Relaxed structures from a DFT study of one H2O molecule in amorphous HfSiO4

They can include metastable forms, forms that only their symmetry keeps from distorting, and reference structures, such as a clean host or a free molecule. Many lattices were held, and may come from another functional. Learned potentials proposed many of the starting structures, and made any amorphous part.

A cell of the film with one added H2O (2 H, 18 Hf, 73 O and 18 Si atoms), relaxed in r2SCAN+rVV10:
111
Lattice="11.6699 0.1349 -0.0654 0.1347 11.7919 0.1123 -0.0658 0.1134 11.0228" pbc="T T T"
Si 9.68 0.134 0.244
O 3.172 7.454 0.183
O 2.905 2.963 0.289
O 7.514 3.012 0.263
Hf 6.396 10.991 0.501
Hf 5.675 2.318 0.636
O 1.722 5.199 0.692
O 10.341 10.463 0.772
Hf 10.229 3.202 1.131
Hf 9.298 8.811 1.06
O 10.09 5.21 1.314
O 9.791 1.268 1.363
O 0.486 2.985 1.4
Si 1.91 3.722 1.381
Si 6.747 6.187 1.439
O 5.226 9.598 1.483
O 7.811 7.416 1.697
O 7.791 9.992 1.817
O 4.991 3.637 1.928
Hf 3.773 8.205 1.915
O 6.12 0.829 2.01
O 5.493 6.975 2.101
O 10.516 7.758 2.17
O 7.22 4.961 2.387
Si 10.467 6.197 2.516
O 2.932 6.437 2.674
O 2.261 9.195 2.693
O 2.61 3.72 2.84
H 1.972 6.286 2.766
Hf 6.612 8.707 2.922
O 9.258 3.264 2.995
Si 4.194 3.757 3.336
O 0.236 5.664 3.253
Si 8.33 4.561 3.446
H 3.43 5.98 3.413
O 9.316 5.856 3.7
Hf 5.612 0.787 3.958
O 4.784 8.301 3.983
Si 2.192 10.128 3.999
O 3.511 11.072 4.016
O 4.621 2.463 4.192
O 4.47 5.12 4.212
O 6.282 10.497 4.172
O 0.638 10.529 4.257
O 8.035 8.693 4.377
O 7.488 0.906 4.646
O 7.753 3.802 4.762
Si 0.476 6.023 4.837
Hf 9.216 2.133 4.887
O 1.73 7.03 4.862
O 10.017 11.886 4.87
O 11.113 2.666 4.989
Hf 8.245 10.656 5.136
O 7.278 6.289 5.311
O 10.93 6.993 5.346
Si 11.149 10.75 5.345
Hf 4.713 9.892 5.431
Hf 5.283 6.5 5.515
O 2.66 9.308 5.454
O 0.958 4.683 5.565
O 10.018 9.559 5.559
O 4.862 0.172 5.793
Hf 9.064 7.407 5.753
Si 0.464 3.24 6.081
Si 2.347 7.81 6.113
O 5.905 8.422 6.212
O 1.767 2.27 6.313
O 3.69 7.112 6.567
O 8.958 2.927 6.719
Hf 7.727 4.634 6.687
O 0.263 10.806 6.788
O 9.175 5.796 6.933
O 7.547 10.634 6.942
O 5.731 5.255 7.126
O 1.353 7.997 7.32
O 9.668 0.555 7.525
O 11.456 3.575 7.471
Si 4.842 11.916 7.534
O 4.725 10.253 7.593
O 8.246 8.191 7.699
Si 2.031 1.731 7.816
O 3.267 0.697 7.871
O 6.008 0.753 8.087
Hf 6.316 8.976 8.113
Hf 10.255 2.297 8.349
O 10.71 7.842 8.291
O 0.659 1.091 8.44
Hf 11.396 11.204 8.597
O 2.496 3.029 8.697
Si 0.591 8.012 8.721
Hf 7.974 11.811 8.655
Si 9.374 8.565 8.827
O 8.156 2.032 8.944
O 7.446 4.51 8.875
O 9.56 10.191 8.853
O 5.536 7.438 8.979
Hf 5.604 5.514 9.202
O 0.673 9.474 9.391
O 1.137 6.804 9.64
O 6.734 10.255 9.653
Si 8.088 3.365 9.839
O 4.967 3.47 9.844
O 3.373 5.318 9.771
Si 3.355 3.629 9.879
O 10.482 0.75 9.961
O 9.727 3.535 10.092
O 8.99 8.111 10.314
Si 2.302 6.323 10.62
O 5.072 0.76 10.733
O 8.185 11.909 10.835
O 6.397 5.786 10.994

A cell of the film with one added H2O (2 H, 18 Hf, 73 O and 18 Si atoms), relaxed in r2SCAN+rVV10:
111
Lattice="11.6699 0.1349 -0.0654 0.1347 11.7919 0.1123 -0.0658 0.1134 11.0228" pbc="T T T"
O 6.387 5.679 0.072
O 2.744 3.017 0.401
O 7.552 3.037 0.368
O 3.138 7.385 0.386
Si 9.779 11.892 0.373
Hf 6.344 10.982 0.494
Hf 5.715 2.304 0.73
O 1.604 5.278 0.788
O 10.262 10.421 0.813
Hf 9.194 8.784 1.093
Hf 10.148 3.19 1.237
O 9.775 1.241 1.373
O 9.893 5.195 1.369
Si 1.809 3.825 1.513
Si 6.634 6.192 1.545
O 5.104 9.635 1.454
O 0.397 3.065 1.597
O 7.705 7.414 1.768
O 7.674 9.978 1.837
O 4.931 3.625 1.942
Hf 3.731 8.336 2.002
O 6.025 0.795 2.084
O 5.367 6.994 2.162
O 10.418 7.731 2.195
O 7.102 4.971 2.498
Si 10.346 6.174 2.55
O 2.143 9.292 2.672
O 2.591 3.934 2.926
Hf 6.527 8.726 3
O 9.139 3.254 3.083
O 0.102 5.571 3.246
Si 4.186 3.842 3.373
Si 8.223 4.564 3.54
O 9.21 5.873 3.781
O 4.607 8.407 3.918
Si 2.078 10.32 3.914
O 3.455 11.188 3.944
Hf 5.386 0.728 4.009
O 0.518 10.753 4.138
O 4.509 2.484 4.21
O 4.632 5.152 4.22
O 6.173 10.454 4.242
O 7.998 8.684 4.358
O 7.311 0.904 4.722
Si 0.459 6.049 4.752
O 1.82 6.953 4.761
O 9.868 11.934 4.848
O 7.671 3.813 4.871
Hf 9.076 2.13 4.977
O 11.001 2.676 5.086
O 10.96 7.108 5.246
Hf 8.124 10.67 5.16
Si 11.052 10.834 5.263
O 7.181 6.285 5.436
O 2.384 9.484 5.367
O 9.96 9.61 5.494
Hf 4.561 9.749 5.517
O 0.868 4.728 5.605
Hf 5.162 6.377 5.71
Hf 9.051 7.406 5.7
Si 2.221 7.953 5.962
O 4.84 11.857 5.96
Si 0.358 3.276 6.148
H 2.468 5.022 6.204
O 5.989 8.45 6.175
O 1.722 2.376 6.394
O 3.747 7.743 6.373
O 3.357 5.104 6.623
H 3.68 4.19 6.669
O 0.181 10.877 6.704
O 8.893 2.941 6.814
Hf 7.748 4.678 6.779
O 9.257 5.803 6.865
O 7.517 10.625 6.998
O 1.275 7.843 7.218
O 5.749 5.165 7.259
O 9.589 0.571 7.535
O 11.388 3.618 7.551
Si 4.761 11.853 7.589
O 8.258 8.161 7.697
O 4.668 10.192 7.691
O 3.188 0.676 7.907
Si 1.983 1.747 7.873
O 5.938 0.725 8.096
Hf 6.316 8.949 8.097
O 0.588 1.106 8.442
Hf 10.209 2.291 8.406
O 10.708 7.814 8.364
Hf 11.344 11.2 8.533
Si 0.604 8.002 8.67
Hf 7.914 11.815 8.685
O 2.483 2.996 8.802
Si 9.357 8.543 8.848
O 5.508 7.383 8.928
O 9.548 10.171 8.86
O 8.101 2.039 9.028
O 7.473 4.554 8.992
O 0.736 9.503 9.231
Hf 5.576 5.481 9.316
O 1.203 6.871 9.646
O 6.704 10.234 9.667
Si 8.096 3.375 9.925
O 3.327 5.307 9.894
O 10.439 0.69 9.965
O 4.909 3.459 9.976
Si 3.292 3.621 10.017
O 9.739 3.501 10.162
O 8.921 8.108 10.331
Si 2.257 6.329 10.711
O 5.077 0.796 10.752
O 8.14 11.896 10.87

A cell of the film with one added H2O (2 H, 18 Hf, 73 O and 18 Si atoms), relaxed in r2SCAN+rVV10:
111
Lattice="11.6699 0.1349 -0.0654 0.1347 11.7919 0.1123 -0.0658 0.1134 11.0228" pbc="T T T"
Si 9.674 0.152 0.222
O 2.852 3.015 0.313
O 7.575 3.052 0.256
O 3.377 7.338 0.354
Hf 6.395 11.021 0.473
Hf 5.727 2.368 0.632
O 1.779 5.282 0.826
O 10.322 10.481 0.761
Hf 9.298 8.814 1.016
Hf 10.246 3.234 1.141
O 9.808 1.297 1.326
O 10.023 5.234 1.302
Si 6.753 6.171 1.446
O 0.49 3.056 1.472
Si 1.921 3.788 1.457
O 5.198 9.635 1.485
O 7.805 7.422 1.669
O 7.775 9.991 1.778
O 5 3.694 1.884
O 6.153 0.87 2.009
Hf 3.88 8.25 2.004
O 5.514 6.954 2.152
O 10.489 7.783 2.16
O 7.253 4.956 2.395
Si 10.467 6.217 2.493
O 2.203 8.925 2.768
O 2.659 3.8 2.89
Hf 6.665 8.714 2.93
O 9.304 3.277 3.03
O 0.229 5.646 3.167
Si 4.253 3.845 3.327
Si 8.361 4.572 3.465
O 9.324 5.89 3.709
Hf 5.676 0.844 3.963
O 4.81 8.319 3.957
Si 2.139 9.937 4.018
O 3.419 10.93 3.971
O 4.692 2.515 4.141
O 4.614 5.159 4.2
O 0.592 10.358 4.245
O 6.292 10.523 4.16
O 8.062 8.687 4.365
O 7.516 0.916 4.694
Si 0.558 5.94 4.735
O 7.789 3.821 4.787
O 9.995 11.808 4.824
Hf 9.237 2.111 4.899
O 1.869 6.863 4.878
O 11.175 2.418 4.956
Hf 8.24 10.636 5.152
O 0.923 4.504 5.35
O 11.044 6.978 5.266
Si 11.132 10.695 5.336
O 7.355 6.315 5.395
Hf 4.681 9.922 5.398
Hf 5.319 6.471 5.533
O 2.688 9.175 5.459
O 10.004 9.511 5.615
O 4.793 0.209 5.742
Hf 9.179 7.405 5.711
Si 0.526 3.087 5.966
Si 2.397 7.681 6.16
O 5.862 8.442 6.187
O 1.857 2.193 6.296
O 3.734 6.979 6.638
O 9.026 2.968 6.708
Hf 7.812 4.684 6.707
O 0.26 10.828 6.753
O 9.334 5.804 6.93
O 7.531 10.634 6.947
O 5.797 5.219 7.135
Si 4.711 0.15 7.386
O 11.527 3.454 7.368
O 1.492 8.091 7.385
O 9.642 0.571 7.47
H 11.125 5.853 7.465
O 4.737 10.283 7.554
O 8.245 8.189 7.669
Si 2.051 1.717 7.835
O 0.397 5.795 7.796
O 3.303 0.71 7.931
O 6.025 0.786 8.02
H 0.624 4.888 8.05
Hf 6.32 8.99 8.075
O 10.721 7.941 8.229
Hf 10.279 2.267 8.326
O 0.68 1.061 8.445
Hf 11.397 11.181 8.568
Hf 7.97 11.841 8.641
O 2.466 3.041 8.715
Si 0.621 7.976 8.72
Si 9.367 8.598 8.79
O 9.52 10.227 8.845
O 8.172 2.069 8.927
O 7.505 4.567 8.891
O 5.566 7.443 8.963
Hf 5.611 5.523 9.194
O 0.644 9.486 9.36
O 6.711 10.283 9.636
Si 8.147 3.402 9.829
O 3.318 5.341 9.774
O 10.461 0.739 9.92
O 4.94 3.502 9.858
Si 3.323 3.657 9.904
O 1.181 7.031 9.903
O 9.792 3.543 10.067
O 9.011 8.106 10.273
O 5.102 0.814 10.726
Si 2.353 6.361 10.728
O 8.172 11.942 10.825
O 6.374 5.78 11.005

A cell of the film with one added H2O (2 H, 18 Hf, 73 O and 18 Si atoms), relaxed in r2SCAN+rVV10:
111
Lattice="11.9162 0.0882 -0.0475 0.099 10.9566 -0.0227 -0.0435 -0.0213 11.7069" pbc="T T T"
Hf 5.638 10.258 0.226
O 1.719 7.46 0.348
Hf 0.02 0.437 0.409
O 10.983 2.381 0.418
O 3.626 10.586 0.53
H 1.764 4.891 0.87
O 1.212 4.095 0.967
O 5.947 4.718 0.961
O 9.863 4.902 1.038
O 10.182 10.765 1.014
Hf 3.524 7.973 1.066
O 6.075 0.818 1.388
O 8.358 8.441 1.397
O 8.416 2.042 1.505
O 5.471 9.011 1.835
O 1.307 0.496 1.882
H 1.064 3.941 1.922
O 4.107 6.35 1.917
Si 2.888 10.806 1.98
Hf 10.108 3.315 2.2
Si 5.497 5.574 2.261
Si 7.257 1.219 2.356
O 2.74 9.204 2.508
O 6.663 6.618 2.643
Si 9.875 10.833 2.633
O 8.222 10.817 2.841
Hf 7.101 8.463 2.92
O 10.486 1.299 3.098
O 3.674 0.389 3.213
O 11.622 3.692 3.518
O 5.275 4.603 3.528
O 10.51 9.602 3.455
O 6.825 2.037 3.652
O 8.887 3.699 3.69
Hf 3.848 9.638 4.332
Si 7.844 2.884 4.6
O 5.747 9.152 4.59
Hf 11.66 1.958 4.812
O 8.058 8.306 4.797
O 0.749 8.601 4.762
O 9.834 6.367 4.94
Si 11.313 9.533 4.901
O 1.136 6.02 4.969
O 3.208 7.835 4.987
Si 5.674 4.864 5.079
Hf 11.361 5.161 5.224
O 11.51 0.078 5.348
O 8.713 1.748 5.42
O 1.611 1.889 5.4
O 6.041 6.392 5.354
Si 1.711 7.458 5.428
O 6.962 3.916 5.453
Si 9.237 7.638 5.72
O 3.156 10.61 5.855
O 4.422 4.494 6.016
O 10.368 8.764 5.985
O 10.925 3.28 6.085
Hf 6.436 8.075 6.212
Si 2.653 1.13 6.39
O 3.977 2.021 6.592
Si 8.713 1.273 6.983
O 11.239 5.554 7.141
O 8.299 7.427 7.082
O 1.575 7.564 7.06
Si 4.427 3.423 7.223
O 7.498 0.279 7.264
O 10.049 0.522 7.513
O 5.898 9.391 7.692
O 8.765 2.672 7.799
O 5.886 3.243 7.837
O 2.079 0.949 7.902
Hf 10.397 4.032 8.033
O 5.776 6.955 8.043
O 3.431 3.999 8.37
O 8.559 4.915 8.501
Si 1.959 7.667 8.589
O 0.109 10.1 8.654
O 11.691 2.793 8.834
Si 10.504 10.661 8.832
Hf 7.539 6.533 8.946
O 2.849 9.06 8.903
O 3.142 6.595 9.021
Hf 7.258 10.375 9.024
Hf 7.264 3.296 9.187
Hf 4.878 8.412 9.193
O 9.308 9.597 9.197
Hf 1.746 10.829 9.382
Si 3.06 5.01 9.555
O 0.728 7.579 9.607
O 7.689 1.316 9.691
O 7.182 8.33 9.9
O 5.381 10.365 9.918
O 6.477 5.192 10.047
O 1.606 4.66 10.087
O 10.747 4.754 10.206
O 10.434 0.59 10.271
Hf 0.327 3.284 10.627
O 5.839 2.891 10.686
O 1.203 1.352 10.763
O 8.762 6.415 10.776
O 8.649 3.486 10.864
O 4.027 4.945 10.852
Si 5.526 4.384 11.134
Si 0.525 8.127 11.137
Si 9.443 4.942 11.174
O 4.652 8.223 11.179
O 0.927 9.746 11.165
Hf 8.837 1.327 11.309
Hf 8.914 8.52 11.281
O 7.796 10.425 11.303
O 10.881 8.166 11.461

A cell of the film with one added H2O (2 H, 18 Hf, 73 O and 18 Si atoms), relaxed in r2SCAN+rVV10:
111
Lattice="11.9162 0.0882 -0.0475 0.099 10.9566 -0.0227 -0.0435 -0.0213 11.7069" pbc="T T T"
Hf 5.686 10.193 0.236
O 1.748 7.524 0.331
Hf 0.049 0.512 0.449
O 11.137 2.516 0.489
O 3.683 10.587 0.496
O 5.949 4.655 0.953
O 9.823 4.899 1.015
O 10.2 10.815 0.995
Hf 3.546 7.922 1.069
O 6.134 0.813 1.326
O 8.378 8.413 1.379
O 8.437 2.043 1.507
O 1.376 0.513 1.882
O 4.157 6.329 1.948
O 5.506 8.978 1.853
Si 2.948 10.801 1.948
Hf 10.114 3.345 2.212
Si 7.278 1.203 2.346
Si 5.533 5.525 2.259
O 2.788 9.202 2.488
O 6.714 6.557 2.635
Si 9.897 10.844 2.615
O 8.247 10.803 2.822
Hf 7.14 8.406 2.911
O 10.511 1.313 3.079
O 3.767 0.375 3.161
O 10.532 9.611 3.434
O 5.327 4.539 3.516
O 11.549 3.74 3.578
O 6.819 1.97 3.664
O 8.831 3.682 3.678
Hf 3.896 9.641 4.299
Si 7.836 2.836 4.602
O 5.774 9.101 4.58
Hf 11.64 1.978 4.799
O 8.059 8.27 4.801
O 0.759 8.616 4.754
O 9.855 6.375 4.919
Si 11.321 9.544 4.89
O 1.162 6.043 5.044
O 3.224 7.869 5.02
Si 5.671 4.79 5.077
Hf 11.383 5.179 5.231
O 11.514 0.092 5.331
O 1.632 1.933 5.257
O 8.75 1.718 5.412
O 6.047 6.311 5.386
O 6.928 3.819 5.492
Si 1.724 7.498 5.457
Si 9.251 7.628 5.723
O 3.235 10.68 5.787
O 4.359 4.421 5.942
O 10.366 8.774 5.968
O 10.919 3.294 6.093
Hf 6.43 8.024 6.2
Si 2.542 1.127 6.329
O 3.796 2.032 6.847
Si 8.746 1.225 6.972
O 8.303 7.405 7.082
O 1.569 7.651 7.082
O 7.551 0.203 7.235
O 11.164 5.583 7.154
Si 4.312 3.504 7.257
O 10.098 0.533 7.532
O 1.745 0.823 7.694
O 5.911 9.344 7.681
O 8.716 2.621 7.799
O 5.767 3.282 7.875
Hf 10.348 4.032 7.99
O 5.744 6.914 8.064
O 3.333 4.166 8.367
O 8.494 4.862 8.455
H 3.902 1.461 8.597
Si 1.931 7.773 8.613
O 11.753 2.848 8.724
O 0.152 10.154 8.81
Hf 7.514 6.493 8.934
O 2.875 9.127 8.919
Si 10.563 10.723 8.886
Hf 7.304 10.302 8.996
O 3.083 6.677 9.085
Hf 7.216 3.253 9.16
Hf 4.862 8.398 9.201
O 9.37 9.648 9.255
Hf 1.775 0.011 9.425
O 3.614 1.284 9.518
Si 2.998 5.103 9.629
O 0.703 7.657 9.624
O 7.582 1.276 9.697
O 7.255 8.295 9.861
O 5.468 10.275 9.933
H 4.283 1.72 10.107
O 6.49 5.125 10.061
O 10.656 4.687 10.155
O 10.407 0.748 10.279
O 1.596 4.679 10.261
Hf 0.274 3.271 10.534
O 5.661 2.856 10.634
O 1.178 1.426 10.782
O 8.754 6.381 10.752
O 8.566 3.443 10.864
O 4.037 5.036 10.86
Si 5.486 4.369 11.128
Si 9.38 4.893 11.161
Si 0.55 8.219 11.155
O 4.701 8.175 11.191
O 0.962 9.83 11.208
Hf 8.751 1.265 11.31
Hf 8.95 8.476 11.262
O 7.822 10.371 11.307
O 10.909 8.206 11.495

A cell of the film with one added H2O (2 H, 18 Hf, 73 O and 18 Si atoms), relaxed in r2SCAN+rVV10:
111
Lattice="11.9162 0.0882 -0.0475 0.099 10.9566 -0.0227 -0.0435 -0.0213 11.7069" pbc="T T T"
O 1.64 7.482 0.325
Hf 5.749 9.989 0.348
Hf 0.014 0.428 0.361
O 11.03 2.428 0.402
O 3.62 10.343 0.515
O 5.965 4.701 1.022
O 7.344 8.771 0.957
O 9.892 4.964 1.059
Hf 3.428 7.963 1.101
O 10.246 10.693 1.051
O 6.137 0.625 1.433
O 8.446 1.988 1.499
O 1.33 0.546 1.776
O 4.071 6.332 1.917
H 9.357 6.676 1.931
Si 2.854 10.746 1.916
O 9.249 7.647 2.061
Hf 10.12 3.316 2.212
O 5.151 8.956 2.198
Si 5.445 5.568 2.29
Si 7.309 1.135 2.356
H 10.041 7.973 2.534
O 2.545 9.199 2.516
O 6.645 6.591 2.674
Si 9.962 10.84 2.662
O 8.319 10.766 2.872
Hf 7.016 8.438 2.957
O 3.668 0.368 3.103
O 10.547 1.316 3.098
O 10.608 9.586 3.469
O 6.832 1.978 3.623
O 8.819 3.715 3.626
O 11.561 3.725 3.555
O 5.218 4.624 3.578
Hf 3.941 9.591 4.162
Si 7.809 2.88 4.564
O 5.834 9.166 4.644
Hf 11.701 1.986 4.831
O 8.071 8.29 4.803
O 9.895 6.426 4.882
O 3.262 7.837 4.938
O 0.78 8.608 4.865
O 1.192 6.032 4.979
Si 11.355 9.545 4.967
Si 5.636 4.873 5.122
Hf 11.408 5.201 5.202
O 11.501 0.108 5.368
O 8.725 1.779 5.387
O 1.649 1.869 5.393
O 6.907 3.875 5.443
O 6.056 6.387 5.417
Si 1.791 7.462 5.445
Si 9.253 7.646 5.725
O 3.289 10.616 5.704
O 10.361 8.792 6.014
O 10.952 3.33 6.077
O 4.38 4.542 6.077
Si 2.735 1.079 6.322
Hf 6.454 8.086 6.256
O 4.001 2.039 6.594
Si 8.694 1.319 6.956
O 11.205 5.629 7.116
O 8.319 7.416 7.089
O 1.699 7.52 7.081
O 7.48 0.323 7.237
Si 4.366 3.448 7.264
O 10.026 0.579 7.512
O 8.741 2.749 7.728
O 2.158 0.811 7.827
O 5.918 9.407 7.751
O 5.823 3.33 7.904
Hf 10.372 4.097 7.976
O 5.779 6.978 8.114
O 3.32 3.944 8.412
O 8.567 4.962 8.511
Si 1.975 7.601 8.633
O 0.102 10.125 8.603
O 11.713 2.829 8.691
Si 10.503 10.69 8.808
Hf 7.549 6.565 8.989
O 2.871 8.992 8.97
Hf 7.278 10.432 9.023
O 3.087 6.503 9.129
Hf 7.267 3.354 9.172
O 9.326 9.613 9.176
Hf 4.902 8.431 9.278
Hf 1.763 10.778 9.344
O 7.723 1.395 9.607
O 0.676 7.574 9.573
Si 3.04 4.928 9.658
O 7.257 8.375 9.899
O 5.458 10.312 10.047
O 6.508 5.221 10.103
O 10.449 0.655 10.236
O 10.75 4.755 10.181
O 1.63 4.548 10.309
Hf 0.271 3.191 10.502
O 1.207 1.328 10.683
O 5.952 2.889 10.74
O 8.767 6.451 10.829
O 8.663 3.541 10.879
O 4.075 4.853 10.881
Si 0.457 8.129 11.106
O 0.87 9.747 11.107
Si 5.583 4.37 11.188
Si 9.466 4.982 11.175
O 7.966 10.553 11.186
Hf 8.837 1.403 11.252
O 4.71 8.107 11.263
Hf 8.827 8.613 11.317
O 10.814 8.198 11.442

A cell of the film with one added H2O (2 H, 18 Hf, 73 O and 18 Si atoms), relaxed in r2SCAN+rVV10:
111
Lattice="11.9162 0.0882 -0.0475 0.099 10.9566 -0.0227 -0.0435 -0.0213 11.7069" pbc="T T T"
Hf 5.642 10.269 0.15
O 11.151 2.533 0.429
O 1.747 7.629 0.418
Hf 0.05 0.536 0.455
O 3.629 10.532 0.55
O 5.957 4.681 0.938
O 10.193 10.827 0.936
O 9.825 4.931 0.952
Hf 3.585 8.018 1.11
O 6.089 0.855 1.272
O 8.424 2.068 1.416
O 8.439 8.418 1.36
O 5.603 8.993 1.695
O 1.339 0.431 1.905
O 4.188 6.381 1.917
Si 2.943 10.796 2.025
Hf 10.113 3.387 2.154
Si 5.539 5.546 2.244
Si 7.267 1.226 2.256
O 6.749 6.548 2.607
O 2.927 9.233 2.646
Si 9.881 10.862 2.558
O 8.232 10.827 2.743
Hf 7.141 8.405 2.866
O 10.478 1.349 3.003
O 3.726 0.509 3.191
O 10.532 9.655 3.399
O 11.522 3.784 3.549
O 5.305 4.563 3.507
O 6.828 1.995 3.574
O 8.812 3.708 3.606
Si 7.841 2.835 4.523
O 5.736 8.923 4.452
Hf 3.953 9.906 4.5
O 0.749 8.659 4.75
Hf 11.433 2.059 4.816
O 8.077 8.305 4.768
Si 11.322 9.601 4.861
O 1.266 6.132 5.014
O 9.933 6.442 4.953
Si 5.696 4.771 5.063
Hf 11.476 5.263 5.226
O 3.271 8.091 5.231
O 11.479 0.156 5.297
O 8.779 1.71 5.326
O 6.215 6.243 5.359
O 5.312 0.316 5.472
O 6.903 3.73 5.463
Si 1.759 7.603 5.488
O 1.325 2.181 5.572
Si 9.265 7.693 5.712
H 4.884 1.122 5.848
O 2.746 10.806 5.774
H 6.112 0.144 6.022
O 10.707 3.441 6.022
O 4.409 4.533 6
O 10.355 8.862 5.955
Hf 6.416 7.989 6.122
Si 2.364 1.29 6.432
O 3.772 2.118 6.534
Si 8.696 1.277 6.912
O 7.467 0.268 7.135
O 8.309 7.457 7.063
O 1.471 7.657 7.108
Si 4.303 3.486 7.219
O 11.312 5.599 7.161
O 10.019 0.549 7.483
O 5.913 9.354 7.608
O 8.677 2.673 7.713
O 5.737 3.183 7.846
Hf 10.322 4.11 7.939
O 2.002 1.085 7.999
O 5.724 6.929 8.01
O 3.295 4.06 8.347
O 8.476 4.915 8.395
O 11.649 2.818 8.649
Si 1.908 7.702 8.619
O 0.1 10.157 8.64
Si 10.504 10.734 8.822
Hf 7.495 6.537 8.892
O 2.838 9.083 8.897
Hf 7.253 10.333 8.941
O 3.063 6.602 9.043
Hf 7.204 3.282 9.116
Hf 4.852 8.411 9.151
O 9.327 9.654 9.196
Hf 1.742 10.831 9.401
O 7.633 1.285 9.593
Si 3 5.028 9.599
O 0.711 7.632 9.672
O 7.174 8.338 9.835
O 5.382 10.363 9.83
O 6.478 5.168 10.015
O 10.702 4.744 10.106
O 10.425 0.734 10.222
O 1.591 4.624 10.232
Hf 0.255 3.227 10.443
O 1.219 1.387 10.746
O 5.838 2.869 10.659
O 8.752 6.414 10.69
O 8.633 3.465 10.77
O 4.046 4.943 10.817
Si 5.529 4.365 11.112
Si 9.41 4.93 11.091
O 4.621 8.229 11.121
Hf 8.755 1.293 11.233
Si 0.523 8.201 11.195
Hf 8.929 8.495 11.241
O 0.855 9.834 11.156
O 7.782 10.407 11.25
O 10.878 8.176 11.496

A cell of the film with one added H2O (2 H, 18 Hf, 73 O and 18 Si atoms), relaxed in r2SCAN+rVV10:
111
Lattice="11.9162 0.0882 -0.0475 0.099 10.9566 -0.0227 -0.0435 -0.0213 11.7069" pbc="T T T"
Hf 5.707 10.159 0.225
Hf 0.069 0.448 0.336
O 1.766 7.504 0.265
O 11.15 2.451 0.429
O 3.65 10.397 0.453
O 9.945 4.896 1.025
Hf 3.568 7.893 1.008
O 10.234 10.802 0.989
O 5.997 4.642 1.086
O 6.109 0.743 1.38
O 8.338 8.418 1.369
O 8.442 2.021 1.493
O 1.351 0.414 1.809
O 5.491 8.949 1.861
Si 2.891 10.653 1.874
O 4.163 6.34 1.96
Hf 10.139 3.314 2.216
Si 7.297 1.17 2.333
Si 5.512 5.532 2.351
O 2.738 9.091 2.47
Si 9.946 10.842 2.619
O 6.702 6.551 2.743
O 8.292 10.8 2.831
Hf 7.13 8.404 2.932
O 3.734 0.257 3.052
O 10.537 1.312 3.094
O 10.586 9.604 3.431
O 6.81 1.971 3.629
O 8.815 3.702 3.643
O 11.562 3.712 3.576
O 5.203 4.583 3.613
H 3.848 1.487 3.89
Hf 3.876 9.512 4.275
Si 7.812 2.865 4.571
O 5.763 9.059 4.579
O 4.002 2.013 4.732
Hf 11.706 1.971 4.848
O 8.062 8.297 4.822
O 0.811 8.631 4.818
H 4.954 1.921 4.894
O 9.815 6.368 4.907
Si 11.35 9.538 4.905
O 1.116 6.023 4.964
O 3.233 7.773 5.033
Si 5.584 4.795 5.172
Hf 11.343 5.166 5.199
O 11.52 0.087 5.352
O 8.698 1.755 5.4
O 1.646 1.946 5.407
O 6.849 3.78 5.471
O 6.04 6.297 5.462
Si 1.722 7.429 5.456
Si 9.252 7.627 5.73
O 3.397 10.678 5.719
O 10.39 8.752 5.966
O 10.905 3.295 6.087
O 4.311 4.458 6.106
Si 2.891 1.236 6.232
Hf 6.446 8.019 6.228
Si 8.681 1.306 6.967
O 4.027 2.023 7.124
O 11.175 5.597 7.121
O 8.314 7.409 7.095
O 1.61 7.483 7.087
O 7.458 0.324 7.258
Si 4.38 3.544 7.443
O 10.02 0.56 7.49
O 2.061 0.775 7.644
O 5.933 9.356 7.691
O 8.727 2.7 7.79
O 5.88 3.606 7.972
Hf 10.382 4.059 7.998
O 5.759 6.933 8.104
O 3.339 4.102 8.549
O 8.572 4.924 8.54
Si 1.941 7.657 8.618
O 0.077 10.103 8.595
O 11.803 2.855 8.692
Si 10.502 10.705 8.803
O 2.844 9.051 8.878
Hf 7.533 6.525 8.988
Hf 7.266 10.368 9.004
Hf 7.287 3.322 9.249
O 3.097 6.625 9.184
Hf 4.859 8.414 9.193
O 9.321 9.646 9.201
Hf 1.754 10.853 9.212
O 0.664 7.587 9.576
O 7.667 1.317 9.694
Si 3.045 5.07 9.787
O 7.252 8.338 9.896
O 5.406 10.337 9.925
O 10.454 0.683 10.225
O 10.759 4.709 10.154
O 6.57 5.223 10.203
O 1.651 4.648 10.442
Hf 0.327 3.224 10.521
O 1.254 1.35 10.662
O 5.853 2.913 10.735
O 8.842 6.419 10.78
O 8.691 3.469 10.892
O 4.116 5.038 10.985
Si 0.535 8.159 11.107
O 0.92 9.772 11.076
Si 5.587 4.4 11.24
Si 9.493 4.933 11.17
O 4.779 8.142 11.168
Hf 8.825 1.295 11.298
Hf 8.951 8.506 11.271
O 7.826 10.418 11.303
O 10.909 8.189 11.495
